Relaxed structures from a DFT study of the reaction Ti* + NbCl5(g) → [1 Nb in Ti's place, with 1 Cl adsorbed]* + TiCl4(g) at a top Ti atom (originally bonded to 5 O) on bare rutile TiO2(110)

They can include metastable forms and reference structures, such as a clean host or a free molecule. Learned potentials proposed many of the starting structures, and made any amorphous part.

A slab (ClH12NbO78Ti35), relaxed in r2SCAN+rVV10 with the first 54 atoms held:
127
Lattice="10.9719 0 0 3.3121 10.4601 0 0 0 30" pbc="T T F"
H 0.693 0.504 6
H 3.074 2.247 6
H 5.455 3.991 6
H 7.835 5.734 6
H 10.216 7.477 6
H 12.597 9.221 6
H 6.201 1.511 6.433
O 2.484 1.582 6.391
O 4.865 3.325 6.391
H 8.581 3.255 6.433
H 10.962 4.998 6.433
O 7.245 5.068 6.391
H 2.371 6.741 6.433
O 9.626 6.812 6.391
H 4.751 8.485 6.433
O 12.007 8.555 6.391
H 7.132 10.228 6.433
O 3.415 10.299 6.391
O 6.676 0.872 7.001
O 9.057 2.615 7.001
O 11.438 4.358 7.001
O 2.846 6.102 7.001
O 5.227 7.845 7.001
O 7.608 9.588 7.001
Ti 0 0 8.27
Ti 5.486 0 8.27
O 9.032 0.152 8.27
O 4.321 1.591 8.27
Ti 2.381 1.743 8.27
Ti 7.867 1.743 8.27
O 11.413 1.895 8.27
O 6.701 3.335 8.27
Ti 4.761 3.487 8.27
Ti 10.247 3.487 8.27
O 2.821 3.639 8.27
O 9.082 5.078 8.27
Ti 1.656 5.23 8.27
Ti 7.142 5.23 8.27
O 5.202 5.382 8.27
O 11.463 6.821 8.27
Ti 4.037 6.973 8.27
Ti 9.523 6.973 8.27
O 7.583 7.125 8.27
O 2.871 8.565 8.27
Ti 6.417 8.717 8.27
Ti 11.903 8.717 8.27
O 9.963 8.869 8.27
O 5.252 10.308 8.27
O 6.676 0.872 9.538
O 9.057 2.615 9.538
O 11.438 4.358 9.538
O 2.846 6.102 9.538
O 5.227 7.845 9.538
O 7.608 9.588 9.538
O 0.046 -0.001 10.305
O 2.404 1.728 10.329
O 4.764 3.454 10.306
O 7.167 5.218 10.292
O 9.545 6.96 10.304
O 11.923 8.701 10.292
Ti 5.986 4.267 11.404
Ti 13.188 9.542 11.403
O 8.644 0.695 11.534
O 4.812 5.923 11.534
Ti 8.393 6.025 11.457
O 7.197 7.663 11.541
Ti 10.786 7.777 11.458
O 9.577 9.406 11.541
Ti 1.307 0.839 11.564
O 4.754 1.025 11.576
O 11.019 2.441 11.559
Ti 3.585 2.507 11.562
O 7.12 2.768 11.558
O 2.43 4.186 11.559
O 9.5 4.516 11.557
O 11.883 6.26 11.557
O 3.295 8.002 11.558
O 5.671 9.731 11.576
Ti 6.727 0.811 11.671
Ti 9.105 2.553 11.672
Ti 11.49 4.298 11.676
Ti 2.902 6.046 11.672
Ti 5.281 7.787 11.671
Ti 7.662 9.526 11.672
O 4.787 3.516 12.832
O 7.158 5.226 12.835
O 9.539 6.964 12.844
O 11.916 8.709 12.836
O 14.262 10.455 12.832
O 2.412 1.714 12.891
O 6.721 0.827 13.524
O 9.073 2.592 13.522
O 11.449 4.353 13.521
O 2.873 6.087 13.522
O 5.265 7.796 13.524
O 7.649 9.542 13.516
Ti 10.919 0.005 14.605
Ti 4.785 3.547 14.605
Ti 7.173 5.21 14.612
Ti 9.558 6.938 14.628
Ti 11.926 8.69 14.612
O 4.388 1.642 14.884
O 11.447 1.837 14.924
O 6.691 3.369 14.94
O 2.878 3.596 14.924
O 2.853 8.594 14.941
O 5.196 10.268 14.884
O 9.057 0.089 14.959
Ti 7.87 1.748 15.003
Ti 10.259 3.483 14.994
O 9.076 5.1 14.953
Ti 1.67 5.228 14.994
O 5.266 5.348 14.959
O 11.456 6.842 14.953
Ti 4.045 6.981 15.003
O 7.65 7.064 14.984
Ti 6.47 8.639 14.989
O 10.013 8.794 14.985
Ti 8.869 10.397 14.989
Nb 2.466 1.64 15.096
O 7.59 9.625 16.04
O 6.686 0.862 16.067
O 9.081 2.597 16.063
O 11.468 4.33 16.057
O 2.869 6.082 16.063
O 5.246 7.841 16.067
Cl 2.44 1.675 17.388

A slab (ClH12NbO78Ti35), relaxed in r2SCAN+rVV10 with the first 54 atoms held:
127
Lattice="10.9719 0 0 3.3121 10.4601 0 0 0 30" pbc="T T F"
H 0.693 0.504 6
H 3.074 2.247 6
H 5.455 3.991 6
H 7.835 5.734 6
H 10.216 7.477 6
H 12.597 9.221 6
H 6.201 1.511 6.433
O 2.484 1.582 6.391
O 4.865 3.325 6.391
H 8.581 3.255 6.433
H 10.962 4.998 6.433
O 7.245 5.068 6.391
H 2.371 6.741 6.433
O 9.626 6.812 6.391
H 4.751 8.485 6.433
O 12.007 8.555 6.391
H 7.132 10.228 6.433
O 3.415 10.299 6.391
O 6.676 0.872 7.001
O 9.057 2.615 7.001
O 11.438 4.358 7.001
O 2.846 6.102 7.001
O 5.227 7.845 7.001
O 7.608 9.588 7.001
Ti 0 0 8.27
Ti 5.486 0 8.27
O 9.032 0.152 8.27
O 4.321 1.591 8.27
Ti 2.381 1.743 8.27
Ti 7.867 1.743 8.27
O 11.413 1.895 8.27
O 6.701 3.335 8.27
Ti 4.761 3.487 8.27
Ti 10.247 3.487 8.27
O 2.821 3.639 8.27
O 9.082 5.078 8.27
Ti 1.656 5.23 8.27
Ti 7.142 5.23 8.27
O 5.202 5.382 8.27
O 11.463 6.821 8.27
Ti 4.037 6.973 8.27
Ti 9.523 6.973 8.27
O 7.583 7.125 8.27
O 2.871 8.565 8.27
Ti 6.417 8.717 8.27
Ti 11.903 8.717 8.27
O 9.963 8.869 8.27
O 5.252 10.308 8.27
O 6.676 0.872 9.538
O 9.057 2.615 9.538
O 11.438 4.358 9.538
O 2.846 6.102 9.538
O 5.227 7.845 9.538
O 7.608 9.588 9.538
O 0.024 0.024 10.3
O 2.395 1.741 10.339
O 4.747 3.482 10.301
O 7.156 5.237 10.291
O 9.53 6.98 10.305
O 11.908 8.718 10.291
Ti 5.889 4.395 11.406
Ti 13.096 9.673 11.405
O 7.124 2.777 11.523
O 9.481 4.523 11.521
Ti 8.294 6.159 11.465
O 11.881 6.281 11.521
Ti 10.689 7.912 11.465
O 3.286 8.001 11.523
O 8.633 0.705 11.565
Ti 1.208 0.975 11.58
O 4.734 1.029 11.562
O 10.994 2.446 11.562
Ti 3.485 2.644 11.577
Ti 9.029 2.667 11.632
O 2.433 4.211 11.562
Ti 11.407 4.413 11.648
O 4.805 5.936 11.565
Ti 2.817 6.154 11.632
O 7.18 7.678 11.564
O 9.568 9.427 11.564
O 5.674 9.752 11.561
Ti 6.65 0.922 11.675
Ti 5.2 7.895 11.675
Ti 7.58 9.639 11.677
O 4.857 3.44 12.81
O 7.17 5.227 12.838
O 9.535 6.97 12.847
O 11.91 8.699 12.838
O 3.341 10.364 12.81
O 2.344 1.808 12.907
O 6.658 0.919 13.534
O 9.041 2.657 13.523
O 11.388 4.436 13.462
O 2.821 6.138 13.522
O 5.198 7.884 13.534
O 7.605 9.603 13.54
Ti 4.909 3.374 14.595
Ti 7.153 5.257 14.623
Ti 9.502 7.014 14.639
Ti 11.886 8.723 14.623
Ti 3.388 10.294 14.595
O 11.247 1.752 14.756
O 3.02 3.762 14.755
O 9.065 0.077 14.933
Ti 10.163 3.488 14.912
Ti 1.692 5.32 14.912
O 5.275 5.337 14.933
Ti 5.44 0.045 15.004
O 4.236 1.67 14.979
Ti 7.905 1.68 15.01
O 6.757 3.394 14.971
O 9.103 5.136 15.024
O 11.412 6.828 15.025
Ti 4.098 6.926 15.01
O 7.614 7.104 14.955
O 2.809 8.538 14.971
Ti 6.401 8.783 15.004
O 9.986 8.841 14.955
O 5.214 10.421 14.979
Nb 2.124 2.106 15.13
O 11.805 3.869 15.828
O 6.667 0.886 16.068
O 9.095 2.604 16.059
O 2.857 6.071 16.059
O 5.227 7.867 16.068
O 7.599 9.613 16.081
Cl 2.364 1.779 17.385

A slab (ClH12NbO78Ti35), relaxed in r2SCAN+rVV10 with the first 54 atoms held:
127
Lattice="10.9719 0 0 3.3121 10.4601 0 0 0 30" pbc="T T F"
H 0.693 0.504 6
H 3.074 2.247 6
H 5.455 3.991 6
H 7.835 5.734 6
H 10.216 7.477 6
H 12.597 9.221 6
H 6.201 1.511 6.433
O 2.484 1.582 6.391
O 4.865 3.325 6.391
H 8.581 3.255 6.433
H 10.962 4.998 6.433
O 7.245 5.068 6.391
H 2.371 6.741 6.433
O 9.626 6.812 6.391
H 4.751 8.485 6.433
O 12.007 8.555 6.391
H 7.132 10.228 6.433
O 3.415 10.299 6.391
O 6.676 0.872 7.001
O 9.057 2.615 7.001
O 11.438 4.358 7.001
O 2.846 6.102 7.001
O 5.227 7.845 7.001
O 7.608 9.588 7.001
Ti 0 0 8.27
Ti 5.486 0 8.27
O 9.032 0.152 8.27
O 4.321 1.591 8.27
Ti 2.381 1.743 8.27
Ti 7.867 1.743 8.27
O 11.413 1.895 8.27
O 6.701 3.335 8.27
Ti 4.761 3.487 8.27
Ti 10.247 3.487 8.27
O 2.821 3.639 8.27
O 9.082 5.078 8.27
Ti 1.656 5.23 8.27
Ti 7.142 5.23 8.27
O 5.202 5.382 8.27
O 11.463 6.821 8.27
Ti 4.037 6.973 8.27
Ti 9.523 6.973 8.27
O 7.583 7.125 8.27
O 2.871 8.565 8.27
Ti 6.417 8.717 8.27
Ti 11.903 8.717 8.27
O 9.963 8.869 8.27
O 5.252 10.308 8.27
O 6.676 0.872 9.538
O 9.057 2.615 9.538
O 11.438 4.358 9.538
O 2.846 6.102 9.538
O 5.227 7.845 9.538
O 7.608 9.588 9.538
O 2.4 1.731 10.294
O 4.796 3.487 10.303
O 7.162 5.219 10.3
O 9.561 6.977 10.3
O 11.922 8.707 10.323
O 14.272 10.426 10.297
Ti 1.147 0.823 11.374
Ti 3.601 2.625 11.412
Ti 8.393 6.13 11.406
O 11.024 2.432 11.543
O 2.438 4.169 11.547
Ti 5.998 4.372 11.482
O 7.196 7.674 11.548
O 8.636 0.708 11.569
O 4.729 1.041 11.559
O 7.117 2.783 11.57
O 9.506 4.519 11.56
O 4.819 5.92 11.557
O 11.884 6.244 11.577
Ti 10.787 7.888 11.573
O 3.3 7.995 11.581
O 9.558 9.42 11.565
Ti 13.035 9.523 11.598
O 5.663 9.75 11.556
Ti 6.686 0.869 11.683
Ti 9.077 2.6 11.679
Ti 11.445 4.355 11.679
Ti 2.861 6.091 11.683
Ti 5.241 7.84 11.68
Ti 7.618 9.584 11.679
O 0.033 0.01 12.844
O 2.391 1.737 12.834
O 7.163 5.231 12.847
O 9.52 6.956 12.836
O 4.767 3.476 12.859
O 11.911 8.707 12.86
O 6.668 0.88 13.53
O 9.083 2.614 13.532
O 11.47 4.315 13.534
O 2.877 6.058 13.529
O 5.26 7.834 13.532
O 7.6 9.6 13.533
Nb 2.387 1.727 14.646
Ti 4.822 3.51 14.64
Ti 7.174 5.233 14.626
Ti 9.548 6.97 14.614
Ti 14.238 10.406 14.623
O 9.082 0.119 14.919
O 11.43 6.827 14.921
O 2.878 8.593 14.912
O 9.981 8.807 14.926
O 4.317 1.627 15.014
Ti 7.878 1.732 15.001
O 11.444 1.841 15.013
O 6.691 3.369 14.959
Ti 10.232 3.501 15.017
O 2.876 3.595 15.02
O 9.066 5.11 14.96
Ti 12.623 5.241 15.007
O 5.253 5.332 14.967
Ti 4.05 6.958 15.002
O 7.631 7.072 14.967
Ti 6.447 8.668 15.019
O 5.232 10.325 15.005
Ti 8.83 10.423 15.007
Ti 11.903 8.693 15.162
O 6.706 0.844 16.067
O 9.057 2.607 16.076
O 11.451 4.352 16.074
O 2.849 6.112 16.067
O 5.239 7.821 16.076
O 7.624 9.577 16.073
Cl 11.923 8.703 17.365

A slab (ClH12NbO78Ti35), relaxed in r2SCAN+rVV10 with the first 54 atoms held:
127
Lattice="10.9719 0 0 3.3121 10.4601 0 0 0 30" pbc="T T F"
H 0.693 0.504 6
H 3.074 2.247 6
H 5.455 3.991 6
H 7.835 5.734 6
H 10.216 7.477 6
H 12.597 9.221 6
H 6.201 1.511 6.433
O 2.484 1.582 6.391
O 4.865 3.325 6.391
H 8.581 3.255 6.433
H 10.962 4.998 6.433
O 7.245 5.068 6.391
H 2.371 6.741 6.433
O 9.626 6.812 6.391
H 4.751 8.485 6.433
O 12.007 8.555 6.391
H 7.132 10.228 6.433
O 3.415 10.299 6.391
O 6.676 0.872 7.001
O 9.057 2.615 7.001
O 11.438 4.358 7.001
O 2.846 6.102 7.001
O 5.227 7.845 7.001
O 7.608 9.588 7.001
Ti 0 0 8.27
Ti 5.486 0 8.27
O 9.032 0.152 8.27
O 4.321 1.591 8.27
Ti 2.381 1.743 8.27
Ti 7.867 1.743 8.27
O 11.413 1.895 8.27
O 6.701 3.335 8.27
Ti 4.761 3.487 8.27
Ti 10.247 3.487 8.27
O 2.821 3.639 8.27
O 9.082 5.078 8.27
Ti 1.656 5.23 8.27
Ti 7.142 5.23 8.27
O 5.202 5.382 8.27
O 11.463 6.821 8.27
Ti 4.037 6.973 8.27
Ti 9.523 6.973 8.27
O 7.583 7.125 8.27
O 2.871 8.565 8.27
Ti 6.417 8.717 8.27
Ti 11.903 8.717 8.27
O 9.963 8.869 8.27
O 5.252 10.308 8.27
O 6.676 0.872 9.538
O 9.057 2.615 9.538
O 11.438 4.358 9.538
O 2.846 6.102 9.538
O 5.227 7.845 9.538
O 7.608 9.588 9.538
O 2.386 1.722 10.297
O 4.795 3.486 10.293
O 7.162 5.221 10.311
O 9.541 6.962 10.294
O 11.94 8.721 10.305
O 3.311 10.438 10.313
Ti 3.561 2.611 11.372
Ti 10.76 7.885 11.398
Ti 1.113 0.82 11.52
O 2.432 4.176 11.544
Ti 5.965 4.374 11.475
Ti 8.354 6.122 11.462
O 9.572 9.416 11.549
O 8.627 0.701 11.571
O 4.732 1.035 11.557
O 11.024 2.45 11.555
O 7.116 2.781 11.57
O 9.499 4.523 11.567
O 4.816 5.92 11.557
O 11.884 6.26 11.561
O 7.196 7.667 11.554
O 3.289 7.991 11.582
Ti 13.159 9.635 11.613
O 5.679 9.746 11.566
Ti 6.683 0.875 11.68
Ti 9.063 2.617 11.683
Ti 11.443 4.361 11.679
Ti 2.849 6.103 11.68
Ti 5.234 7.85 11.683
Ti 7.613 9.598 11.679
O 2.408 1.748 12.822
O 9.536 6.968 12.843
O 11.895 8.696 12.842
O 0.023 0.006 12.851
O 4.767 3.477 12.852
O 7.159 5.228 12.853
O 6.673 0.869 13.534
O 9.068 2.62 13.531
O 11.462 4.346 13.534
O 2.864 6.07 13.533
O 5.258 7.824 13.53
O 7.624 9.587 13.533
Nb 2.375 1.717 14.639
Ti 4.807 3.501 14.627
Ti 7.164 5.226 14.637
Ti 9.54 6.965 14.617
Ti 11.907 8.699 14.621
O 9.043 0.088 14.932
O 2.835 8.568 14.928
O 4.316 1.626 15.004
Ti 7.867 1.738 15.002
O 11.452 1.87 14.972
O 6.688 3.37 14.962
Ti 10.229 3.504 15.01
O 2.873 3.596 15.01
O 9.063 5.113 14.967
Ti 12.621 5.243 15.018
O 5.252 5.331 14.968
Ti 4.051 6.948 15.002
O 11.441 6.85 14.959
O 7.631 7.069 14.972
Ti 6.449 8.666 15.011
O 10.004 8.812 14.964
O 5.259 10.325 14.967
Ti 8.83 10.421 15.018
Ti 14.229 10.399 15.182
O 6.699 0.856 16.077
O 9.064 2.601 16.069
O 11.445 4.35 16.075
O 2.856 6.104 16.076
O 5.234 7.83 16.069
O 7.62 9.572 16.075
Cl 14.272 10.428 17.385
